Relaxed point defects in NdAsO4 (P21/c)

Each is one defect in a periodic cell, named by the atoms that it adds and removes. Nearby atoms may have rearranged, and its site needn't be the most stable one. Unless it was free, the lattice is the bulk crystal's, which may come from another functional.

Mn in place of one As atom (As11MnNd12O48, charge -2, atomic moments summing to 3.8 μB), loosely relaxed in HSE06:
72
Lattice="-6.6911 7.1266 0.0119 -1.789 -7.1266 -6.6937 -4.9021 -7.1266 6.7056" pbc="T T T"
O -8.287 -1.128 -5.945
As -7.359 -2.416 -5.363
O -4.176 -7.149 -4.994
Nd -1.942 -5.963 -4.786
As -5.359 -5.993 -4.638
O -6.319 -2.049 -4.092
O -4.497 -4.694 -3.998
O -6.508 -6.439 -3.481
O -6.512 0.779 -3.477
O -8.678 -0.662 -3.142
O -3.901 -9.599 -2.702
O -8.849 -5.047 -2.571
O -4.074 -2.449 -2.573
O -2.196 -5.066 -2.504
As -9.806 -1.155 -1.969
As -3.138 -1.157 -2.016
Nd -6.569 -1.059 -1.905
Nd -6.588 -8.208 -1.731
O -4.312 -7.12 -1.703
O -4.287 0.046 -1.703
O -6.634 -10.68 -1.631
O -6.623 -3.499 -1.631
O -6.615 3.549 -1.569
Nd -4.315 2.515 -1.463
Nd -4.36 -4.627 -1.433
Nd -11.031 -4.495 -1.407
As -7.787 -4.68 -1.318
As -7.797 2.391 -1.254
O -8.678 -1.485 -0.754
O -2.057 -1.535 -0.783
O -8.821 -8.566 -0.747
O -6.842 -5.962 -0.743
O -6.916 1.069 -0.679
O -8.954 -11.417 -0.192
O -8.921 -4.33 -0.114
O -2.23 -4.319 -0.071
O -11.029 -2.57 -0.024
O -4.444 4.289 0.142
O -4.405 -2.869 0.2
O -6.745 -8.268 0.634
O -4.597 -5.67 0.738
O -6.373 -1.089 0.736
O -11.314 -5.503 0.804
O -4.61 1.509 0.781
Mn -5.628 -9.593 1.309
Nd -8.881 -9.607 1.442
As -5.564 -2.435 1.371
Nd -9.176 -2.483 1.466
Nd -2.307 -2.484 1.483
O -6.739 -3.612 1.629
O -9.124 -7.13 1.724
O -9.045 0.001 1.733
O -6.734 3.512 1.654
O -6.974 -10.803 1.753
Nd -6.817 -6.172 1.81
Nd -6.768 1.037 1.899
As -3.559 -5.981 2.031
As -10.264 -5.935 2.057
O -4.5 -2.087 2.634
O -9.336 -4.671 2.675
O -11.075 -2.208 2.67
O -9.428 2.474 2.683
O -4.738 -6.463 3.144
O -6.925 -7.914 3.468
O -6.895 -0.718 3.509
O -7.053 -5.122 4.088
O -8.888 -2.477 4.114
Nd -11.447 -1.169 4.703
As -8.062 -1.118 4.667
O -9.254 0.049 4.941
As -6.002 -4.757 5.353
O -5.122 -6.049 5.976

Mn in place of one As atom (As11MnNd12O48, charge -3, atomic moments summing to 2.9 μB), loosely relaxed in HSE06:
72
Lattice="-6.6911 7.1266 0.0119 -1.789 -7.1266 -6.6937 -4.9021 -7.1266 6.7056" pbc="T T T"
O -8.326 -1.091 -5.912
As -7.374 -2.388 -5.391
O -4.247 -7.168 -5.094
Nd -1.975 -6.053 -4.71
As -5.379 -5.974 -4.7
O -6.282 -2.039 -4.166
O -4.411 -4.719 -4.122
O -6.588 -6.413 -3.603
O -6.544 0.676 -3.484
O -8.724 -0.727 -3.021
O -4.014 -2.428 -2.671
O -4.113 -9.463 -2.536
O -2.16 -4.99 -2.547
O -8.818 -4.879 -2.429
O -4.496 -6.931 -2.056
As -3.123 -1.143 -2.036
Nd -6.553 -8.085 -1.854
O -6.344 -3.632 -1.92
Nd -6.606 -1.225 -1.936
As -9.911 -1.021 -1.724
O -4.282 0.033 -1.678
O -6.608 -10.685 -1.634
O -6.614 3.58 -1.583
Nd -4.4 -4.673 -1.459
Nd -4.343 2.514 -1.48
Nd -10.915 -4.499 -1.365
As -7.797 2.412 -1.252
As -7.76 -4.369 -1.165
O -8.21 -2.646 -0.817
O -2.063 -1.564 -0.792
O -8.801 -8.502 -0.718
O -6.756 -5.771 -0.706
O -6.95 1.062 -0.695
O -2.201 -4.297 -0.047
O -4.488 4.372 0.072
O -8.893 -4.745 0.184
O -4.414 -2.83 0.217
O -11.021 -2.832 0.252
O -6.629 -8.302 0.7
O -4.543 -5.715 0.744
O -4.637 1.617 0.749
O -11.395 -5.65 0.808
O -6.413 -1.038 0.77
Nd -8.91 -9.6 1.418
Mn -5.6 -9.57 1.413
As -5.574 -2.375 1.365
Nd -9.068 -2.637 1.471
O -6.897 -10.757 1.62
O -6.713 -3.59 1.644
Nd -2.337 -2.474 1.563
Nd -6.843 -6.092 1.725
O -9.027 -0.057 1.729
O -6.746 3.56 1.664
O -9.098 -7.146 1.818
Nd -6.832 1.14 1.949
As -3.522 -6.02 2.047
As -10.305 -5.986 2.054
O -11.112 -2.018 2.623
O -4.532 -2.063 2.653
O -9.313 2.416 2.669
O -9.521 -4.654 2.756
O -4.709 -6.391 3.19
O -6.874 -7.836 3.497
O -6.893 -0.637 3.545
O -7.072 -5.06 4.043
O -8.847 -2.458 4.091
As -8.053 -1.094 4.689
Nd -11.499 -1.056 4.793
O -9.258 0.061 4.956
As -6.018 -4.714 5.32
O -5.256 -6.066 5.986
O -7.195 -4.206 6.441

Mn in place of one As atom (As11MnNd12O48, charge -4, atomic moments summing to 3.8 μB), loosely relaxed in HSE06:
72
Lattice="-6.6911 7.1266 0.0119 -1.789 -7.1266 -6.6937 -4.9021 -7.1266 6.7056" pbc="T T T"
O -8.279 -1.102 -5.877
As -7.354 -2.399 -5.313
O -4.21 -7.122 -5.091
Nd -2.002 -6.014 -4.711
As -5.355 -6.061 -4.325
O -4.542 -4.569 -4.053
O -6.309 -2.055 -4.048
O -6.862 -6.45 -3.544
O -6.521 0.737 -3.471
O -8.685 -0.644 -3.002
O -4.008 -9.458 -2.605
O -4.732 -6.594 -2.622
O -4.041 -2.428 -2.593
O -8.902 -4.954 -2.515
O -2.116 -4.969 -2.513
As -3.101 -1.153 -2.007
Nd -6.514 -8.127 -1.86
Nd -6.626 -1.129 -1.895
O -6.605 -10.691 -1.677
As -9.812 -1.054 -1.682
O -4.245 0.033 -1.654
O -6.538 -3.608 -1.632
Nd -4.307 -4.596 -1.547
O -6.551 3.569 -1.483
Nd -10.99 -4.414 -1.389
As -7.785 -4.693 -1.277
Nd -4.308 2.437 -1.293
As -7.756 2.424 -1.221
O -8.786 -8.508 -0.772
O -8.502 -1.938 -0.833
O -2.002 -1.581 -0.806
O -6.91 -6.037 -0.74
O -6.872 1.077 -0.702
O -8.914 -11.354 -0.234
O -8.859 -4.476 0.019
O -2.17 -4.329 -0.018
O -10.947 -2.679 0.112
O -4.348 -2.844 0.215
O -4.433 4.32 0.196
O -6.652 -8.277 0.595
O -4.596 -5.689 0.633
O -6.353 -1.08 0.696
O -11.327 -5.556 0.803
O -4.551 1.52 0.941
As -5.54 -2.41 1.339
Nd -8.875 -9.637 1.437
Mn -5.6 -9.599 1.362
Nd -9.104 -2.542 1.502
O -6.686 -3.614 1.619
Nd -2.295 -2.403 1.58
O -9.089 -0.018 1.621
Nd -6.837 -6.198 1.746
O -6.747 3.551 1.692
O -6.963 -10.814 1.758
O -9.124 -7.155 1.755
Nd -6.804 1.075 1.828
As -3.574 -5.982 1.948
As -10.281 -5.957 2.067
O -4.508 -2.048 2.626
O -9.448 2.459 2.648
O -9.371 -4.692 2.709
O -11.058 -2.212 2.725
O -4.756 -6.469 3.058
O -7.04 -0.812 3.387
O -6.905 -7.904 3.461
O -7.058 -5.135 4.075
O -8.92 -2.55 4.223
Nd -11.412 -1.156 4.695
As -8.08 -1.158 4.666
O -9.271 0.026 4.918
As -5.986 -4.751 5.315
O -5.142 -6.062 5.95
